Relaxed surfaces of Ba2Nb4O7 (I4/mmm)

Miller indices refer to the conventional cell with roughly a = 4.2 Å, c = 21.4 Å. A slab's termination, or an adsorbate's site, needn't be the most stable one. Unless it was free, the lattice is the bulk crystal's, which may come from another functional.

A (001) slab (2 Ba, 4 Nb and 7 O atoms), relaxed in r2SCAN:
13
Lattice="4.1884 0 0 0 4.1884 0 0 0 24.0651" pbc="T T F"
O 0 0 7.938
Ba 2.094 2.094 8.067
O 2.094 0 9.907
O 0 2.094 9.907
Nb 0 0 9.986
Nb 2.094 0 12.033
Nb 0 2.094 12.033
O 2.094 2.094 12.033
Nb 0 0 14.079
O 2.094 0 14.158
O 0 2.094 14.158
Ba 2.094 2.094 15.998
O 0 0 16.127

A (100) slab (10 Ba, 20 Nb and 35 O atoms), relaxed in r2SCAN:
65
Lattice="4.1884 0 0 0 21.5032 0 0 0 24.1767" pbc="T T F"
O 0 8.659 7.763
O 0 12.845 7.763
O 2.094 0 7.861
O 0 2.105 7.918
Nb 0 10.752 7.95
O 0 19.398 7.918
Nb 0 0 7.977
Ba 2.094 3.939 8.028
Nb 2.094 8.629 8.01
Nb 2.094 12.874 8.01
Ba 2.094 17.564 8.028
O 2.094 6.64 8.155
O 2.094 14.864 8.155
Nb 2.094 0 9.93
Nb 0 1.992 9.94
O 0 4.131 9.879
Nb 2.094 10.752 9.932
O 0 17.373 9.879
Nb 0 19.511 9.94
O 2.094 2.114 10.016
Ba 0 6.722 10.009
O 2.094 8.651 9.985
O 0 10.752 9.969
O 2.094 12.853 9.985
Ba 0 14.781 10.009
O 2.094 19.389 10.016
Nb 0 0 12.088
O 2.094 0 12.088
O 0 2.113 12.088
Ba 2.094 3.946 12.088
O 2.094 6.608 12.088
O 0 8.646 12.088
Nb 2.094 8.724 12.088
Nb 0 10.752 12.088
Nb 2.094 12.779 12.088
O 0 12.857 12.088
O 2.094 14.896 12.088
Ba 2.094 17.557 12.088
O 0 19.39 12.088
Nb 2.094 0 14.247
Nb 0 1.992 14.236
O 2.094 2.114 14.161
Ba 0 6.722 14.168
O 2.094 8.651 14.192
O 0 10.752 14.208
Nb 2.094 10.752 14.245
O 2.094 12.853 14.192
Ba 0 14.781 14.168
O 2.094 19.389 14.161
Nb 0 19.511 14.236
O 0 4.131 14.298
O 0 17.373 14.298
O 2.094 6.64 16.021
O 2.094 14.864 16.021
Ba 2.094 3.939 16.149
Ba 2.094 17.564 16.149
Nb 0 0 16.2
Nb 2.094 8.629 16.167
Nb 0 10.752 16.227
Nb 2.094 12.874 16.167
O 2.094 0 16.316
O 0 2.105 16.259
O 0 19.398 16.259
O 0 8.659 16.414
O 0 12.845 16.414

A (312) slab (16 Ba, 32 Nb and 56 O atoms), relaxed in r2SCAN with the first 41 atoms held:
104
Lattice="11.152 0 0 -3.146 12.8657 0 0 0 26.067" pbc="T T F"
O 3.198 2.145 11.034
Ba 1.495 8.547 11.018
Nb 9.186 5.655 11.186
Nb 7.613 12.088 11.186
O 4.022 9.164 11.338
Ba 5.724 2.763 11.355
O 0.073 6.154 11.445
O -1.5 12.586 11.445
Nb 6.04 9.658 11.594
O 9.579 3.706 11.844
Nb -1.18 10.619 12.093
O 7.933 1.258 12.242
O 6.36 7.691 12.242
Ba 2.282 4.648 12.332
O 0.838 11.113 12.349
Nb 9.972 1.757 12.501
Nb 8.399 8.19 12.501
O 4.808 5.266 12.653
Ba 3.365 11.731 12.669
O 0.859 2.255 12.759
O -0.714 8.688 12.759
Nb 6.827 5.76 12.909
O 7.22 12.673 13.158
Nb -0.394 6.721 13.407
Ba 3.068 0.75 13.647
O 7.147 3.793 13.557
O 5.574 10.226 13.557
O 1.625 7.215 13.663
Nb 9.186 4.291 13.815
Nb 7.613 10.724 13.815
O 5.595 1.368 13.967
Ba 4.151 7.833 13.984
O 0.073 4.79 14.074
O -1.5 11.223 14.074
Nb 7.613 1.862 14.223
O 8.006 8.775 14.473
Nb 0.393 2.823 14.722
O 6.36 6.327 14.871
O 4.787 12.76 14.871
O 2.411 3.317 14.978
Ba 0.709 9.718 14.962
O 10.428 2.401 7.926
O 7.711 5.972 7.865
O 1.294 10.507 8.042
Nb -0.107 9.346 8.413
O 5.672 12.837 8.431
Nb 10.791 0.606 8.641
Ba 3.078 3.433 8.593
Nb 9.284 6.843 8.643
Ba 4.218 10.819 8.74
O 1.681 1.078 8.849
O 0.242 7.5 8.761
O 5.521 4.14 9.041
Nb 7.486 4.512 9.101
O 8.02 11.48 9.199
O 7.891 2.602 9.626
Nb 0.419 5.612 9.592
O 2.473 5.841 9.628
O 6.31 9.115 9.615
Nb 9.98 3.107 9.667
Nb 8.256 9.608 9.806
Ba 0.675 12.531 9.771
Ba 4.974 6.716 10.025
O 0.839 3.632 10.093
O -0.718 10.039 10.126
O 3.245 12.857 10.136
Nb 8.404 0.702 10.223
O 8.782 7.607 10.462
Nb 1.128 1.628 10.73
O 7.132 5.197 10.938
O 5.584 11.589 10.971
Nb 9.966 0.381 15.141
Ba 4.882 3.931 15.067
Nb 8.4 6.826 15.199
O 0.846 0.881 15.371
O -0.72 7.297 15.395
O 3.222 10.298 15.482
Nb 5.311 10.853 15.653
O 8.781 4.876 15.85
Nb -1.973 11.782 16.132
O 7.126 2.406 16.195
O 0.041 12.491 16.214
Ba 1.445 5.79 16.289
O 5.627 8.883 16.305
Nb 7.658 9.348 16.386
Nb 9.285 2.933 16.488
O 3.971 6.68 16.623
Ba 2.592 12.809 16.566
O 0.103 3.36 16.689
Nb 6.033 6.898 16.74
O -1.452 9.911 16.714
O 9.568 1.026 17.114
Nb -1.132 7.957 17.254
O 0.853 8.3 17.304
O 6.155 5.006 17.538
Ba 2.244 1.69 17.575
O 4.85 11.373 17.59
Nb 8.299 5.576 17.697
Ba 3.301 9.011 17.747
Nb 6.796 12.055 17.653
Nb 6.427 3.146 17.838
O -2.388 12.477 17.978
O 5.03 1.982 18.239
O -1.31 6.47 18.488

A (101) slab (6 Ba, 12 Nb and 21 O atoms), relaxed in r2SCAN with the first 15 atoms held:
39
Lattice="4.1884 0 0 -2.0942 10.9536 0 0 0 27.6322" pbc="T T F"
O 0 3.256 11.51
Ba 0 5.828 12.011
O 2.094 7.676 12.371
O 0 9.753 12.776
Nb 2.094 9.753 12.776
O 0 0.875 13.18
Ba 2.094 2.723 13.54
O 2.094 5.296 14.041
O 0 7.276 14.427
Nb 2.094 7.351 14.441
Nb 0 9.352 14.831
Nb 0 0.4 15.221
O 2.094 0.475 15.235
O 0 2.455 15.621
Ba 0 5.027 16.122
Ba 0 7.034 7.947
O 2.094 8.535 8.269
O 0 10.571 8.641
Nb 2.094 10.583 8.777
O 0 1.686 9.115
Ba 2.094 3.382 9.481
O 2.094 6.094 9.748
O 0 8.079 10.326
Nb 2.094 8.196 10.308
Nb 0 10.173 10.67
Nb 0 1.181 11.09
O 2.094 1.27 11.161
O 2.094 6.882 16.497
O 0 8.923 16.905
Nb 2.094 8.924 16.946
O 0 0.018 17.32
Ba 2.094 2.095 17.902
O 2.094 4.63 17.879
Nb 2.094 6.507 18.454
O 0 6.43 18.69
Nb 0 8.497 18.863
Nb 2.094 10.578 19.272
O 0 1.476 19.468
O 0 10.439 19.571

A (314) slab (16 Ba, 32 Nb and 56 O atoms), relaxed in r2SCAN with the first 39 atoms held:
104
Lattice="11.152 0 0 1.573 13.151 0 0 0 25.9511" pbc="T T F"
Nb 9.972 2.142 11.115
Nb 10.759 8.717 11.115
Nb 8.4 6.999 11.27
Ba 3.068 3.635 11.429
O 3.984 10.195 11.461
O 0.859 1.898 11.621
O 1.646 8.474 11.621
O 9.579 0.188 11.758
O 7.933 5.054 11.895
O 8.72 11.629 11.895
O 5.595 3.333 12.055
Ba 6.511 9.893 12.088
Nb 1.179 6.529 12.246
Nb 9.972 4.81 12.401
Nb 10.759 11.385 12.401
Nb 7.613 3.091 12.556
O 3.198 6.287 12.747
Ba 3.855 12.878 12.715
O 0.859 4.566 12.907
O 1.646 11.141 12.907
O 10.366 9.431 13.044
O 7.147 1.146 13.181
O 7.933 7.722 13.181
O 6.381 12.576 13.341
Ba 5.724 5.985 13.374
Nb 0.393 2.621 13.532
Nb 9.186 0.902 13.687
Nb 9.972 7.478 13.687
Nb 8.4 12.334 13.842
O 2.411 2.379 14.033
Ba 3.068 8.97 14.001
O 11.225 0.658 14.193
O 12.011 7.234 14.193
O 9.579 5.524 14.33
O 7.147 3.814 14.467
O 7.933 10.389 14.467
O 5.595 8.668 14.627
Ba 4.938 2.077 14.66
Nb 12.331 11.864 14.818
O 9.196 2.776 7.58
O 11.961 11.774 7.948
O 9.562 10.062 8.158
Ba 7.685 8.525 8.294
O 3.929 5.581 8.482
O 6.425 2.169 8.555
Nb 10.778 3.174 8.631
Nb 11.564 9.98 8.629
Nb 2.198 4.91 8.682
Nb 8.189 1.652 8.794
O 1.8 3.06 8.997
Ba 4.597 11.435 9.039
O 2.453 9.698 9.094
O 11.134 7.972 9.163
O 8.697 6.335 9.332
O 9.486 12.892 9.308
Ba 6.474 4.659 9.506
O 7.045 10.882 9.541
Nb 11.591 12.554 9.687
Nb 1.19 1.244 9.812
Nb 10.687 6.134 9.766
Nb 9.207 10.917 9.935
O 3.145 0.697 10.133
Ba 3.803 7.664 10.228
O 1.658 5.799 10.328
O 2.424 12.396 10.318
O 10.363 4.099 10.412
O 7.949 2.412 10.631
O 8.732 8.956 10.643
O 6.357 7.239 10.709
Ba 5.667 0.621 10.789
Nb 1.923 10.432 10.92
Nb 9.168 3.568 15.022
Nb 9.951 10.119 14.993
Nb 7.644 8.419 15.184
Ba 2.311 5.061 15.351
O 3.21 11.591 15.392
O 11.183 3.318 15.464
O 11.98 9.893 15.466
O 8.778 1.606 15.658
O 7.17 6.478 15.781
O 7.901 13.039 15.779
O 4.897 4.979 15.93
Ba 5.753 11.212 15.857
Nb 9.19 6.262 16.186
Nb 11.51 7.935 16.19
Nb 6.864 4.473 16.332
Nb 10.024 12.775 16.313
Ba 1.483 1.115 16.63
O 2.511 7.975 16.575
O 11.235 6.006 16.798
O 12.013 12.508 16.754
O 9.593 10.882 16.916
Ba 4.964 7.391 17.038
O 6.243 2.661 17.146
O 7.144 9.11 17.082
Nb 10.839 4.07 17.319
Nb 5.78 0.81 17.408
Nb 9.174 9.013 17.428
O 4.009 0.196 17.519
Nb 8.393 2.416 17.475
O 1.49 3.603 17.542
Ba 1.883 10.339 17.793
O 11.118 8.769 17.995
O 9.975 2.79 18.518

A (310) slab (16 Ba, 32 Nb and 56 O atoms), relaxed in r2SCAN with the first 32 atoms held:
104
Lattice="12.6275 0 0 5.6814 11.2772 0 0 0 26.3958" pbc="T T F"
O 9.09 1.71 11.873
Nb 10.891 2.819 11.873
O 12.692 3.929 11.873
O 5.617 7.349 11.873
Nb 7.418 8.458 11.873
O 9.219 9.567 11.873
Nb 10.197 0.058 12.536
Nb 13.669 2.197 12.536
O 2.824 3.295 12.536
Ba 5.055 4.669 12.536
O 8.46 6.766 12.536
Ba 11.864 8.863 12.536
O 14.096 10.238 12.536
O 2.148 0.545 13.198
O 7.701 3.965 13.198
Nb 9.502 5.075 13.198
O 11.303 6.184 13.198
O 16.855 9.604 13.198
Nb 6.029 10.713 13.198
Ba 7.139 1.286 13.86
O 10.544 3.383 13.86
Ba 13.948 5.48 13.86
O 3.552 6.854 13.86
Nb 5.334 7.952 13.86
Nb 8.807 10.091 13.86
O 10.589 11.189 13.86
O 9.785 0.582 14.522
Nb 11.586 1.692 14.522
O 13.386 2.801 14.522
O 6.312 6.221 14.522
Nb 8.112 7.33 14.522
O 9.913 8.439 14.522
O 10.478 0.181 7.292
O 13.433 2.001 7.292
Nb 11.671 1.552 7.98
Nb 1.81 1.036 8.647
O 9.212 5.545 8.572
Nb 16.569 10.126 8.647
Ba 5.72 3.466 8.777
Ba 12.641 7.728 8.777
O 3.468 2.174 8.868
O 14.807 9.158 8.868
O 4.979 8.365 9.129
O 8.598 10.594 9.129
O 8.398 2.835 9.248
Nb 10.174 3.983 9.197
O 11.999 5.053 9.248
Nb 6.713 9.603 9.269
Ba 7.892 0.182 9.892
O 11.248 2.239 9.851
Ba 14.596 4.311 9.892
O 4.383 5.552 9.901
O 11.379 9.861 9.901
Nb 5.994 6.863 10.003
Nb 9.483 9.012 10.003
Nb 12.298 0.534 10.442
Nb 8.803 6.209 10.367
O 7.009 5.11 10.496
O 10.592 7.317 10.496
O 1.451 1.65 10.559
O 16.182 10.724 10.559
O 6.303 2.338 11.087
O 13.385 6.7 11.087
Ba 4.119 0.957 11.221
Nb 8.178 3.453 11.159
Nb 11.546 5.527 11.159
Ba 15.601 8.029 11.221
O 6.376 10.149 11.196
Ba 3.403 2.197 14.991
Ba 14.815 9.227 14.991
Nb 7.428 4.607 15.23
Nb 10.852 6.716 15.23
O 5.697 11.252 15.199
O 5.607 3.459 15.266
O 12.697 7.826 15.266
O 8.404 2.849 15.805
O 11.983 5.053 15.805
O 4.903 8.441 15.846
O 8.565 10.696 15.846
Nb 10.179 3.975 15.871
Nb 6.776 9.5 15.93
O 7.614 0.247 16.413
O 14.662 4.588 16.413
Ba 4.419 5.692 16.487
O 7.77 7.887 16.546
Ba 11.237 9.892 16.487
Nb 9.49 1.237 16.592
Nb 12.935 3.359 16.592
Nb 12.272 0.577 17.096
O 7.029 5.079 17.148
Nb 8.804 6.207 17.056
O 10.611 7.285 17.148
O 1.437 1.768 17.278
O 16.084 10.79 17.278
Nb 2.654 0.34 17.566
Nb 16.811 9.06 17.566
Ba 6.595 2.304 17.79
O 9.8 4.591 17.828
Ba 13.284 6.424 17.79
O 4.423 0.464 18.117
O 15.905 7.536 18.117
O 9.067 1.892 18.449
Nb 10.782 2.996 18.362
O 12.54 4.03 18.449

A (314) slab (16 Ba, 32 Nb and 56 O atoms), relaxed in r2SCAN with the first 39 atoms held:
104
Lattice="11.152 0 0 1.573 13.151 0 0 0 26.0881" pbc="T T F"
Nb 10.759 3.382 11.252
Nb 11.545 9.957 11.252
Nb 8.4 1.663 11.407
O 3.984 4.859 11.598
Ba 4.641 11.45 11.566
O 1.646 3.138 11.758
O 2.432 9.713 11.758
O 11.152 8.003 11.895
O 8.72 6.294 12.032
O 9.506 12.869 12.032
Ba 6.511 4.557 12.225
O 7.168 11.148 12.192
Nb 1.179 1.193 12.383
Nb 10.759 6.05 12.538
Nb 11.545 12.625 12.538
Nb 9.186 10.906 12.693
O 3.198 0.951 12.884
Ba 3.855 7.542 12.852
O 1.646 5.806 13.044
O 2.432 12.381 13.044
O 10.366 4.096 13.181
O 7.933 2.386 13.318
O 8.72 8.961 13.318
Ba 5.724 0.649 13.511
O 6.381 7.24 13.479
Nb 1.966 10.436 13.669
Nb 9.972 2.142 13.824
Nb 10.759 8.717 13.824
Nb 8.4 6.999 13.979
Ba 3.068 3.635 14.138
O 3.984 10.195 14.17
O 0.859 1.898 14.33
O 1.646 8.474 14.33
O 9.579 0.188 14.467
O 7.933 5.054 14.604
O 8.72 11.629 14.604
O 5.595 3.333 14.765
Ba 6.511 9.893 14.797
Nb 1.179 6.529 14.955
O 2.231 0.555 7.227
O 10.784 10.621 7.711
O 0.817 6.424 8.083
O 9.569 4.726 8.296
Ba 7.713 3.171 8.429
O 8.031 9.908 8.663
Nb 3.689 12.761 8.674
Nb 11.572 4.632 8.766
Nb 12.322 11.065 8.797
Nb 9.8 9.454 8.918
O 3.271 10.762 8.862
O 2.461 4.353 9.238
Ba 4.601 6.107 9.189
O 11.117 2.621 9.308
O 9.506 7.544 9.446
O 5.487 12.755 9.448
O 8.685 1.009 9.491
O 7.052 5.571 9.683
Ba 8.039 12.395 9.684
Nb 11.601 7.199 9.826
Nb 10.7 0.791 9.937
Nb 2.728 9.08 9.937
Nb 9.209 5.581 10.071
O 4.694 8.555 10.332
O 1.627 0.53 10.419
Ba 3.786 2.253 10.355
O 2.436 7.07 10.45
O 11.923 11.925 10.584
O 8.735 3.627 10.786
O 9.525 10.212 10.76
O 6.358 1.937 10.86
Ba 7.238 8.434 10.903
Nb 1.932 5.091 11.057
Nb 9.956 4.805 15.131
Nb 10.781 11.34 15.168
Nb 7.642 3.089 15.319
Ba 3.876 12.993 15.372
O 3.213 6.241 15.544
O 0.824 4.558 15.614
O 1.708 11.155 15.6
O 7.128 1.166 15.857
O 7.924 7.741 15.895
O 10.359 9.435 15.91
Ba 5.782 5.887 16.001
O 6.319 12.909 16.213
Nb 0.32 2.612 16.345
Nb 9.137 0.824 16.393
Nb 10.066 7.471 16.408
Nb 8.305 12.376 16.384
O 2.46 2.638 16.732
Ba 3.084 8.818 16.764
O 11.188 0.666 16.937
O 0.873 7.18 16.886
O 9.578 5.567 17.046
Ba 4.937 2.118 17.222
O 7.128 3.791 17.212
O 7.771 10.504 17.23
Nb 7.425 8.674 17.528
Nb 1.449 11.846 17.458
Nb 9.158 3.701 17.552
Nb 10.065 11.012 17.649
O 5.708 7.995 17.715
Ba 1.854 4.995 17.952
O 11.098 3.428 18.15
O 2.325 10.568 18.418

A (213) slab (12 Ba, 24 Nb and 42 O atoms), relaxed in r2SCAN with the first 29 atoms held:
78
Lattice="9.3654 0 0 -0.9365 11.1126 0 0 0 26.8368" pbc="T T F"
O 1.873 4.177 11.524
Nb 2.81 11.034 11.669
O 7.492 10.961 11.688
O 0 6.366 11.92
Nb 1.873 2.131 12.059
O 6.556 2.131 12.059
O 2.81 9.009 12.198
Nb 0 4.341 12.45
O 4.683 4.414 12.431
O 1.873 0.085 12.594
Ba 2.81 6.473 12.861
Nb 4.683 2.368 12.965
Ba 5.619 9.375 13.07
O 7.492 4.651 13.337
O 4.683 0.322 13.5
Nb 0 0.395 13.481
O 5.619 6.84 13.733
O 2.81 2.605 13.871
Nb 7.492 2.605 13.871
O 8.429 9.482 14.01
O 0.937 4.888 14.243
Nb 5.619 4.814 14.262
O 7.492 0.558 14.406
Ba 8.429 6.947 14.673
Nb 0.937 2.841 14.778
Ba 1.873 9.849 14.882
O 3.746 5.125 15.149
O 0.937 0.795 15.312
Nb 5.619 0.869 15.293
O 8.321 2.538 7.52
O 1.623 8.153 8.054
O 4.599 1.196 8.492
Nb 0.777 9.748 8.462
Nb 9.143 1.125 8.554
O 7.883 5.346 8.562
O 2.706 3.455 8.927
Nb 7.449 3.592 8.888
O 8.303 10.065 8.921
Ba 1.121 5.56 9.088
Nb 2.835 1.515 9.242
Ba 3.848 8.343 9.534
O 5.628 3.692 9.677
O 1.833 10.443 9.907
Nb 6.612 10.531 10.012
O 0.896 1.611 10.203
Nb 5.534 1.567 10.157
O 3.657 5.97 10.298
O 6.408 8.552 10.491
Nb 3.741 3.875 10.616
O 8.416 3.912 10.642
O 4.672 10.673 10.745
Ba 6.559 6.035 11.04
Nb 8.39 1.883 11.104
Ba -0.004 8.861 11.502
Nb 3.733 3.08 15.695
O 8.41 3.071 15.709
O 1.884 7.372 15.717
O 4.683 9.922 15.92
O 6.486 5.386 16.119
O 3.745 1.044 16.196
Nb 1.905 5.234 16.154
Ba 4.561 7.383 16.371
Nb 6.48 3.222 16.597
Ba 7.501 10.529 16.761
O 0.05 5.595 16.997
O 6.473 1.255 17.112
Nb 1.891 1.386 17.215
Nb 0.005 3.435 17.464
O 4.714 3.523 17.514
Nb 7.636 5.827 17.609
O 1.224 10.365 17.612
O 7.658 7.736 17.739
O 2.807 5.821 17.938
O 0.067 1.53 17.991
Ba 1.018 7.898 18.188
Nb 2.923 3.793 18.275
Ba 4.609 0.086 18.469
O 2.935 1.844 18.891

A (211) slab (12 Ba, 24 Nb and 42 O atoms), relaxed in r2SCAN with the first 28 atoms held:
78
Lattice="9.3654 0 0 2.8096 10.7923 0 0 0 26.8327" pbc="T T F"
Ba 4.683 4.39 11.469
O 9.365 2.513 11.632
O 4.683 0.406 11.816
Nb 9.365 0.406 11.816
O 2.81 9.092 11.999
Ba 7.492 7.215 12.163
O 7.492 4.605 12.39
Nb 7.492 2.519 12.572
O 2.81 2.595 12.565
Nb 2.81 0.488 12.749
O 5.619 9.173 12.932
Nb 10.302 9.249 12.926
O 10.302 7.163 13.107
Ba 10.302 4.552 13.335
O 5.619 2.676 13.498
O 0.937 0.569 13.682
Nb 5.619 0.569 13.682
O 8.429 9.254 13.865
Ba 3.746 7.378 14.029
O 3.746 4.767 14.256
Nb 3.746 2.681 14.438
O 8.429 2.757 14.431
Nb 8.429 0.65 14.615
O 11.239 9.335 14.798
Nb 6.556 9.411 14.792
O 6.556 7.326 14.973
Ba 6.556 4.715 15.201
O 1.873 2.839 15.364
O 6.665 1.754 7.404
O 9.557 9.137 7.715
O 2.72 0.035 8.117
Nb 7.365 0.126 8.205
Ba 5.632 6.857 8.645
Nb 0.979 0.128 8.974
O 0.832 2.166 8.995
Nb 5.629 2.299 8.955
O 5.824 4.275 8.961
O 3.718 8.835 9.224
Nb 8.449 8.948 9.294
O 8.279 6.912 9.452
Ba 8.553 4.207 9.599
Nb 3.689 0.22 9.795
O 3.748 2.359 9.756
O 8.411 0.218 9.939
O 6.519 8.918 10.107
Ba 1.904 7.086 10.316
Nb 1.881 2.39 10.648
O 6.588 2.426 10.723
O 1.781 4.481 10.684
Nb 6.491 0.322 10.846
Nb 4.644 9.135 11.005
O 4.652 6.969 11.099
O 9.378 8.983 11.079
Nb 1.809 0.737 15.584
O 6.545 0.705 15.561
O 4.689 9.428 15.742
Ba 9.455 7.531 15.768
O 4.71 2.917 16.304
O 9.368 5.005 16.301
Nb 9.37 2.837 16.363
Nb 4.615 0.836 16.551
O 2.919 7.43 16.729
O 7.461 9.493 16.686
Nb 2.853 9.587 16.739
Ba 2.818 4.812 17.025
O 7.487 3.054 17.13
Nb 7.517 0.96 17.329
O 2.784 0.967 17.391
O 10.335 9.624 17.675
Ba 5.396 7.712 17.841
Nb 0.998 0.987 18.245
Nb 5.697 2.796 18.155
O 0.902 3.072 18.212
O 5.617 4.837 18.211
Nb 8.544 9.472 18.328
O 3.837 9.772 18.488
Ba 8.326 4.966 18.761
O 7.904 7.809 18.923

A (310) slab (16 Ba, 32 Nb and 56 O atoms), relaxed in r2SCAN with the first 39 atoms held:
104
Lattice="12.6275 0 0 5.6814 11.2772 0 0 0 25.7335" pbc="T T F"
O 9.09 1.71 11.211
Nb 10.891 2.819 11.211
O 12.692 3.929 11.211
O 5.617 7.349 11.211
Nb 7.418 8.458 11.211
O 9.219 9.567 11.211
Nb 10.197 0.058 11.873
Nb 13.669 2.197 11.873
O 2.824 3.295 11.873
Ba 5.055 4.669 11.873
O 8.46 6.766 11.873
Ba 11.864 8.863 11.873
O 14.096 10.238 11.873
O 2.148 0.545 12.536
O 7.701 3.965 12.536
Nb 9.502 5.075 12.536
O 11.303 6.184 12.536
O 16.855 9.604 12.536
Nb 6.029 10.713 12.536
Ba 7.139 1.286 13.198
O 10.544 3.383 13.198
Ba 13.948 5.48 13.198
O 3.552 6.854 13.198
Nb 5.334 7.952 13.198
Nb 8.807 10.091 13.198
O 10.589 11.189 13.198
O 9.785 0.582 13.86
Nb 11.586 1.692 13.86
O 13.386 2.801 13.86
O 6.312 6.221 13.86
Nb 8.112 7.33 13.86
O 9.913 8.439 13.86
O 0 0 14.522
Ba 3.404 2.097 14.522
O 5.636 3.471 14.522
Nb 7.418 4.569 14.522
Nb 10.89 6.708 14.522
O 12.673 7.806 14.522
Ba 14.904 9.18 14.522
O 5.282 8.022 7.565
O 8.768 10.17 7.565
O 9.22 5.533 7.871
Ba 5.777 3.543 8.116
Ba 12.545 7.712 8.116
Nb 2.375 0.577 8.248
O 3.548 2.116 8.185
O 14.823 9.061 8.185
Nb 16.725 9.416 8.248
O 8.418 2.827 8.592
Nb 10.181 3.972 8.627
O 11.997 5.031 8.592
Nb 6.819 9.431 8.721
Ba 7.998 0.171 9.211
O 11.265 2.212 9.198
Ba 14.558 4.211 9.211
O 4.285 5.546 9.241
Nb 5.732 6.995 9.216
Nb 9.483 9.305 9.216
O 11.428 9.946 9.241
Nb 8.791 6.229 9.626
Nb 12.264 0.59 9.812
O 7.003 5.164 9.846
O 10.547 7.346 9.846
O 1.538 1.536 9.914
O 16.245 10.595 9.914
O 6.337 2.424 10.409
O 13.293 6.708 10.409
Nb 8.161 3.505 10.482
Nb 11.507 5.566 10.482
O 6.375 10.151 10.599
Ba 4.22 1.075 10.833
Ba 15.45 7.992 10.833
O 8.414 2.829 15.135
O 11.997 5.036 15.135
Nb 10.216 3.916 15.195
O 4.944 8.48 15.171
O 8.511 10.677 15.171
Nb 6.719 9.593 15.275
O 7.601 0.229 15.757
O 14.684 4.592 15.757
Ba 4.394 5.781 15.834
Ba 11.169 9.954 15.834
Nb 9.482 1.166 15.948
Nb 13.001 3.333 15.948
O 7.774 7.879 15.883
Nb 12.263 0.591 16.426
Nb 8.827 6.17 16.449
O 1.447 1.706 16.537
O 7.041 5.037 16.451
O 10.642 7.256 16.451
O 16.134 10.753 16.537
O 4.218 0.875 16.891
O 15.63 7.904 16.891
Ba 6.559 2.347 17.093
Ba 13.262 6.476 17.093
Nb 4.576 9.078 17.088
Nb 8.143 11.275 17.088
O 9.819 4.56 17.15
Nb 10.803 2.961 17.709
O 9.08 1.868 17.778
O 12.555 4.009 17.778
Nb 7.348 8.571 17.765
O 5.597 8.173 18.483
O 8.492 9.956 18.483

A (110) slab (8 Ba, 16 Nb and 28 O atoms), relaxed in r2SCAN:
52
Lattice="5.9232 0 0 -2.9616 10.7516 0 0 0 27.6464" pbc="T T F"
O 0.75 1.809 7.691
O -2.211 8.943 7.691
Nb 1.413 0 8.108
O 3.002 0 9.227
Nb 0.138 2.082 9.507
Nb 3.1 8.67 9.507
Ba 3.014 4.067 9.563
O -0.003 4.155 9.611
O 2.959 6.597 9.611
Ba 0.053 6.684 9.563
Nb 4.536 0 10.613
Nb 1.458 0 10.821
O 4.454 2.12 10.815
O 1.492 8.631 10.815
O 1.58 2.132 10.9
O -1.382 8.62 10.9
O 0.057 0 12.321
Nb 3.06 1.979 12.348
O 3.04 4.135 12.313
O 0.079 6.616 12.313
Nb 0.098 8.773 12.348
Ba 0.066 3.987 12.428
Ba 3.028 6.765 12.428
Nb 4.545 0 13.796
O 1.578 2.106 13.833
O 4.539 2.106 13.813
O -1.384 8.646 13.833
O 1.578 8.646 13.813
Nb 1.583 0 13.85
Ba 3.028 3.987 15.218
Ba 0.066 6.765 15.218
O 3.019 0 15.325
Nb 0.098 1.979 15.299
O 0.079 4.135 15.333
O 3.04 6.616 15.333
Nb 3.06 8.773 15.299
O 4.542 2.132 16.746
O 1.58 8.62 16.746
Nb 4.42 0 16.825
O 1.492 2.12 16.831
O -1.469 8.631 16.831
Nb 1.574 0 17.034
O 2.959 4.155 18.035
O -0.003 6.597 18.035
Nb 3.1 2.082 18.14
Ba 0.053 4.067 18.084
Ba 3.014 6.684 18.084
Nb 0.138 8.67 18.14
O 0.041 0 18.419
Nb 4.375 0 19.538
O 3.712 1.809 19.955
O 0.75 8.943 19.955
